Relaxed surfaces of BeIn4Se7 (C2)

Miller indices refer to the conventional cell with roughly a = 12.8 Å, b = 5.7 Å, c = 9.0 Å, beta = 98.0°. A slab's termination, or an adsorbate's site, needn't be the most stable one. Unless it was free, the lattice is the bulk crystal's, which may come from another functional.

A (101) slab (4 Be, 16 In and 28 Se atoms), relaxed in r2SCAN with the first 18 atoms held:
48
Lattice="5.8576 0 0 0 16.8538 0 0 0 27.7676" pbc="T T F"
Se 1.36 4.564 11.915
In 3.026 12.855 11.857
Be 5.822 6.337 12.208
Se 4.64 14.764 12.208
Se 1.36 8.111 12.502
In 3.026 16.673 12.56
In 5.855 10.219 13.214
Se 4.303 1.992 13.273
Se 4.432 5.696 13.872
Se 1.503 12.237 13.895
Se 1.374 15.941 14.494
In 2.926 7.714 14.554
In 0.097 1.26 15.208
Se 4.289 9.822 15.266
Se 1.711 3.169 15.559
Be 2.893 11.596 15.559
In 0.097 5.078 15.911
Se 4.289 13.369 15.853
Se 4.391 12.259 7.2
Se 1.571 5.459 7.699
Se 4.062 16.539 7.891
Se 1.598 9.587 8.31
In 3.367 14.214 8.387
In 0.469 7.425 8.812
In 0.036 11.439 9.085
Be 3.146 0.99 9.239
Se 4.309 2.851 9.155
In 2.905 4.958 9.806
Se 1.361 13.599 9.966
Se 1.478 0.427 10.52
Se 4.446 6.999 10.546
Se 4.336 10.687 11.133
In 0.012 2.487 11.212
Se 1.407 7.246 16.635
In 2.94 15.446 16.556
Se 4.407 0.652 17.247
Se 1.517 10.934 17.222
Se 4.29 4.334 17.801
In 5.834 12.975 17.962
Be 0.218 0.089 18.529
Se 1.38 15.082 18.612
In 2.964 6.494 18.682
In 3.398 10.508 18.956
In 0.439 3.719 19.381
Se 4.527 8.346 19.457
Se 1.134 1.394 19.877
Se 4.499 12.474 20.069
Se 1.462 5.674 20.567

A (101) slab (4 Be, 16 In and 28 Se atoms), relaxed in r2SCAN with the first 20 atoms held:
48
Lattice="5.8576 0 0 0 16.8538 0 0 0 27.1454" pbc="T T F"
Se 4.303 10.683 11.143
In 5.855 2.456 11.203
Se 1.36 4.564 11.915
In 3.026 12.855 11.857
Be 5.822 6.337 12.208
Se 4.64 14.764 12.208
Se 1.36 8.111 12.502
In 3.026 16.673 12.56
In 5.855 10.219 13.214
Se 4.303 1.992 13.273
Se 4.432 5.696 13.872
Se 1.503 12.237 13.895
Se 1.374 15.941 14.494
In 2.926 7.714 14.554
In 0.097 1.26 15.208
Se 4.289 9.822 15.266
Se 1.711 3.169 15.559
Be 2.893 11.596 15.559
In 0.097 5.078 15.911
Se 4.289 13.369 15.853
Se 4.349 12.34 7.092
Se 2.962 16.671 7.143
Se 1.588 5.494 7.686
In 3.131 14.214 8.233
Se 1.482 9.637 8.255
In 0.456 7.435 8.815
Se 4.746 16.239 8.783
In 5.77 11.482 9.045
Be 3.142 0.881 9.146
Se 4.294 2.796 9.128
In 2.9 4.915 9.787
Se 1.313 13.595 9.98
Se 1.498 0.413 10.55
Se 4.439 6.966 10.539
Se 1.39 7.248 16.606
In 2.928 15.439 16.583
Se 1.518 10.88 17.169
Se 4.435 0.631 17.265
Se 4.518 4.279 17.88
In 5.792 12.879 17.961
Be 0.289 0.072 18.507
Se 1.346 14.995 18.624
In 2.649 6.079 18.684
In 1.12 3.7 18.817
In 3.262 10.243 18.984
Se 1.37 1.38 19.726
Se 3.751 7.994 19.974
Se 4.598 12.083 20.064

A (201) slab (6 Be, 24 In and 42 Se atoms), relaxed in r2SCAN with the first 30 atoms held:
72
Lattice="11.7153 0 0 -2.9288 12.0702 0 0 0 28.3776" pbc="T T F"
Se -1.555 11.721 11.666
Se 4.303 11.721 11.666
Be 2.893 4.121 11.849
Be 8.751 4.121 11.849
Se 1.374 8.591 12.032
Se 7.232 8.591 12.032
Se 4.289 5.743 12.623
Se 10.146 5.743 12.623
Se 1.503 3.043 13.27
Se 7.361 3.043 13.27
In 0.097 10.48 13.321
In 5.955 10.48 13.321
In 2.926 7.571 13.893
In 8.784 7.571 13.893
Se 4.64 0.147 14.189
Se 10.497 0.147 14.189
In -0.003 4.792 14.485
In 5.855 4.792 14.485
In 3.026 1.883 15.056
In 8.884 1.883 15.056
Se -1.425 9.32 15.108
Se 4.432 9.32 15.108
Se 1.36 6.62 15.754
Se 7.217 6.62 15.754
Se 4.303 3.772 16.345
Se 10.161 3.772 16.345
Be -0.036 8.242 16.528
Be 5.822 8.242 16.528
Se 1.374 0.642 16.712
Se 7.232 0.642 16.712
Se 4.5 4.558 7.261
Se 10.45 4.594 7.256
Se 7.28 1.616 7.888
Se 1.472 1.71 8.006
Be 0.003 0.341 8.298
Se 1.344 10.951 8.551
Se 7.309 11.072 8.655
In 3.475 6.114 8.921
In 9.2 6.073 8.864
Se -1.406 8.318 8.917
In 5.913 3.397 9.054
Se 4.546 8.353 9.109
In -0.006 3.583 9.21
In 8.662 0.872 9.841
In 3.109 0.634 9.91
In 2.902 9.921 10.28
Se 7.366 5.206 10.436
In 8.911 9.792 10.418
Se 1.553 5.287 10.467
Se 10.219 2.538 11.124
Se 4.354 2.572 11.08
Se 7.285 9.837 17.246
Se 1.433 9.78 17.304
Se -1.391 7.092 17.904
In 0.141 2.585 17.955
Se 4.453 7.145 17.951
In 5.819 2.431 18.098
In 5.739 11.507 18.537
In 0.177 11.712 18.465
In 8.756 8.792 19.165
Se 7.433 4.006 19.295
In 3.014 8.961 19.33
Se 1.569 4.058 19.428
In 6.327 6.229 19.465
In 0.493 6.319 19.503
Se 10.244 1.317 19.718
Se 4.269 1.392 19.828
Be 8.789 12.041 20.074
Se -1.474 10.654 20.372
Se 4.373 10.752 20.496
Se 7.533 7.716 21.102
Se 1.561 7.868 21.138
